Relaxed structures: P213 ZrOS(110) on Pnma CaZrO3(001)

1 cell of ZrOS(110) on 1 of CaZrO3(001), with [001] along [100]; the film is strained by +1.0% and −0.9% in the plane and +0.1% along its normal. The learned potential PET-MAD placed the film on the substrate, for up to three pairs of terminations. DFT then relaxed up to 6 Å on each side of the interface, with the rest of the substrate held and the rest of the film rigid, and the same atoms of each slab alone.

The interface (14 Ca, 62 O, 20 S and 34 Zr atoms), relaxed in r2SCAN+rVV10:
130
Lattice="5.7655 0 0 0 7.9986 0 0 0 53.76" pbc="T T F"
O 2.029 0.068 7.328
O 2.03 3.935 7.33
O 5.543 6.001 7.519
Ca 3.173 6.002 7.837
Ca 3.115 2.001 8.05
O 5.495 2.001 8.117
Zr 0.277 4.067 8.156
Zr 0.278 7.933 8.156
O 4.092 4.366 9.258
O 4.093 7.634 9.259
O 1.03 4.343 9.961
O 1.03 7.654 9.96
O 2.599 2 10.283
Zr 2.924 0.001 10.89
Zr 2.924 3.998 10.89
Ca 5.446 5.999 10.873
Ca 0.325 2 11.048
O 3.122 5.999 11.503
O 4.588 0.486 12.045
O 4.587 3.514 12.046
O 1.732 0.454 12.61
O 1.732 3.545 12.61
O 0.239 5.999 13.109
Ca 3.185 2 13.631
Zr 0 0 13.706
Zr 0 3.999 13.706
Ca 2.581 5.999 13.781
O 5.527 2 14.303
O 4.034 4.454 14.803
O 4.034 7.544 14.803
O 1.151 4.454 15.396
O 1.151 7.544 15.396
O 2.644 2 15.895
Ca 5.464 5.999 16.417
Zr 2.883 0 16.492
Zr 2.883 3.999 16.492
Ca 0.302 2 16.567
O 3.122 5.999 17.09
O 4.615 0.454 17.589
O 4.615 3.545 17.589
O 1.732 0.454 18.182
O 1.732 3.545 18.182
O 0.239 5.999 18.681
Ca 3.185 2 19.203
Zr 0 0 19.278
Zr 0 3.999 19.278
Ca 2.581 5.999 19.353
O 5.527 2 19.875
O 4.034 4.454 20.375
O 4.034 7.544 20.375
O 1.252 4.436 20.923
O 1.214 7.606 20.96
O 2.714 1.992 21.609
Ca 5.517 6 21.95
Ca 0.202 1.902 22.087
Zr 2.923 4.016 22.1
Zr 2.926 7.968 22.125
O 3.028 5.988 22.697
O 4.907 3.934 22.818
O 4.863 7.988 22.922
O 1.988 0.363 24.032
O 2.035 3.645 24.055
O 0.391 5.986 24.275
O 5.207 1.981 24.357
Zr 0.068 3.929 24.568
Zr 0.04 0 24.709
Ca 2.829 6.077 25.007
Ca 3.106 1.932 25.406
O 4.436 4.513 26.023
O 4.24 7.809 25.998
S 0.488 2.262 26.883
S 1.123 6.748 27.324
O 3.231 1.623 27.693
Zr 5.348 4.729 27.792
Zr 4.598 0.218 28.045
O 4.029 6.201 28.318
O 1.356 4.205 28.831
Zr 1.841 2.171 29.047
O 0.182 0.967 29.54
Zr 2.541 5.667 29.639
S 4.105 3.568 29.699
S 3.135 0.2 30.281
S 0.233 6.216 30.924
Zr 5.464 0.797 31.573
S 1.19 2.89 31.628
O 3.044 5.462 31.634
Zr 4.633 4.235 32.225
O 4.146 2.233 32.384
O 1.263 0.22 32.878
Zr 1.75 6.21 33.066
Zr 2.569 1.66 33.631
O 0.17 4.979 33.646
S 4.075 7.556 33.636
S 3.13 4.233 34.308
S 0.247 2.222 34.99
O 3.053 1.474 35.649
Zr 5.455 4.795 35.665
S 1.194 6.894 35.661
Zr 4.632 0.243 36.231
O 4.146 6.233 36.423
O 1.263 4.219 36.917
Zr 1.75 2.211 37.105
O 0.17 0.98 37.685
S 4.075 3.557 37.675
Zr 2.569 5.659 37.67
S 3.13 0.233 38.346
S 0.247 6.221 39.028
Zr 5.455 0.795 39.704
S 1.194 2.895 39.7
O 3.053 5.473 39.688
Zr 4.632 4.242 40.27
O 4.146 2.233 40.462
O 1.263 0.22 40.955
Zr 1.75 6.21 41.143
Zr 2.587 1.638 41.708
O 0.164 4.964 41.722
S 4.078 7.564 41.708
S 3.106 4.226 42.428
S 0.252 2.231 43.032
O 3.05 1.461 43.748
Zr 5.446 4.726 43.74
S 1.177 6.87 43.678
Zr 4.679 0.327 44.428
O 4.248 6.254 44.432
Zr 1.723 2.19 45.141
O 1.083 4.24 45.17
Zr 2.612 5.708 45.433
O 0.198 1.096 45.711
S 3.878 3.644 45.954
S 2.999 7.988 46.467

The strained slab of P213 ZrOS(110) alone (20 O, 20 S and 20 Zr atoms), relaxed in r2SCAN+rVV10:
60
Lattice="5.7655 0 0 0 7.9986 0 0 0 33.6" pbc="T T F"
S 0.128 2.484 7.02
S 1.021 6.827 7.517
O 3.098 1.364 7.758
Zr 5.533 4.755 8.032
Zr 4.633 0.278 8.321
O 4.002 6.228 8.317
Zr 1.818 2.142 9.026
O 1.38 4.218 9.048
O 0.187 0.999 9.718
Zr 2.591 5.741 9.729
S 4.08 3.588 9.788
S 3.148 0.235 10.441
S 0.233 6.236 11.043
Zr 5.48 0.824 11.749
O 3.055 5.493 11.75
S 1.203 2.899 11.756
Zr 4.639 4.248 12.339
O 4.156 2.245 12.513
O 1.273 0.231 13.007
Zr 1.761 6.221 13.195
Zr 2.58 1.671 13.76
O 0.181 4.99 13.775
S 4.085 7.568 13.766
S 3.14 4.244 14.437
S 0.258 2.233 15.119
O 3.064 1.485 15.778
Zr 5.466 4.806 15.795
S 1.204 6.906 15.79
Zr 4.643 0.254 16.36
O 4.156 6.244 16.552
O 1.273 4.23 17.046
Zr 1.761 2.222 17.234
O 0.181 0.991 17.814
S 4.085 3.568 17.805
Zr 2.58 5.67 17.799
S 3.14 0.245 18.476
S 0.258 6.232 19.158
Zr 5.466 0.807 19.834
S 1.204 2.906 19.829
O 3.064 5.485 19.817
Zr 4.643 4.253 20.399
O 4.156 2.245 20.591
O 1.273 0.231 21.085
Zr 1.761 6.221 21.273
Zr 2.598 1.65 21.837
S 4.088 7.575 21.837
O 0.174 4.975 21.852
S 3.116 4.237 22.558
S 0.263 2.242 23.161
S 1.187 6.882 23.808
O 3.061 1.472 23.878
Zr 5.456 4.737 23.87
Zr 4.689 0.338 24.558
O 4.258 6.265 24.561
Zr 1.734 2.201 25.271
O 1.094 4.252 25.3
Zr 2.623 5.719 25.563
O 0.208 1.108 25.841
S 3.889 3.655 26.083
S 3.01 0.001 26.596
